Relaxed surfaces of ZnNi3 (Pm-3m)

Miller indices refer to the conventional cell with roughly a = 3.5 Å. A slab's termination, or an adsorbate's site, needn't be the most stable one. Unless it was free, the lattice is the bulk crystal's, which may come from another functional.

A (221) slab (54 Ni and 18 Zn atoms, net moment 27.9 μB), relaxed in r2SCAN:
72
Lattice="4.9955 0 0 0 14.9865 0 0 0 24.577" pbc="T T F"
Zn 2.498 14.184 7.046
Ni 0 14.121 7.165
Ni 1.243 4.46 7.704
Ni 3.752 4.46 7.704
Ni 1.263 12.116 7.692
Ni 3.733 12.116 7.692
Zn 2.498 2.366 8.023
Zn 0 10.003 8.07
Ni 0 2.457 8.204
Ni 2.498 10.048 8.235
Ni 1.246 0.417 8.783
Ni 3.749 0.417 8.783
Ni 1.235 7.971 8.781
Ni 3.76 7.971 8.781
Ni 0 5.872 9.248
Zn 2.498 5.892 9.243
Ni 2.498 13.342 9.411
Zn 0 13.337 9.456
Ni 1.26 3.727 9.901
Ni 3.735 3.727 9.901
Ni 1.236 11.233 9.956
Ni 3.76 11.233 9.956
Ni 2.498 1.67 10.531
Ni 0 9.17 10.496
Zn 2.498 9.163 10.541
Zn 0 1.656 10.562
Ni 1.252 7.06 11.068
Ni 3.743 7.06 11.068
Ni 1.253 14.591 11.172
Ni 3.743 14.591 11.172
Zn 0 4.981 11.646
Ni 2.498 4.978 11.63
Ni 0 12.491 11.735
Zn 2.498 12.496 11.737
Ni 1.249 2.914 12.289
Ni 3.747 2.914 12.289
Ni 1.249 10.407 12.289
Ni 3.747 10.407 12.289
Zn 0 8.319 12.84
Ni 2.498 8.323 12.842
Zn 2.498 0.847 12.931
Ni 0 0.85 12.947
Ni 1.245 6.223 13.405
Ni 3.751 6.223 13.405
Ni 1.246 13.755 13.509
Ni 3.75 13.755 13.509
Ni 0 4.158 14.046
Zn 2.498 4.173 14.015
Zn 0 11.651 14.036
Ni 2.498 11.645 14.081
Ni 1.262 9.582 14.621
Ni 3.734 9.582 14.621
Ni 1.237 2.101 14.676
Ni 3.758 2.101 14.676
Zn 2.498 7.478 15.121
Ni 0 7.473 15.167
Zn 0 14.923 15.334
Ni 2.498 14.943 15.329
Ni 1.251 5.411 15.794
Ni 3.744 5.411 15.794
Ni 1.262 12.843 15.796
Ni 3.733 12.843 15.796
Ni 0 10.766 16.342
Ni 2.498 3.371 16.373
Zn 2.498 10.812 16.507
Zn 0 3.462 16.554
Ni 1.255 1.368 16.873
Ni 3.741 1.368 16.873
Ni 1.235 8.699 16.885
Ni 3.76 8.699 16.885
Ni 2.498 6.694 17.412
Zn 0 6.631 17.531
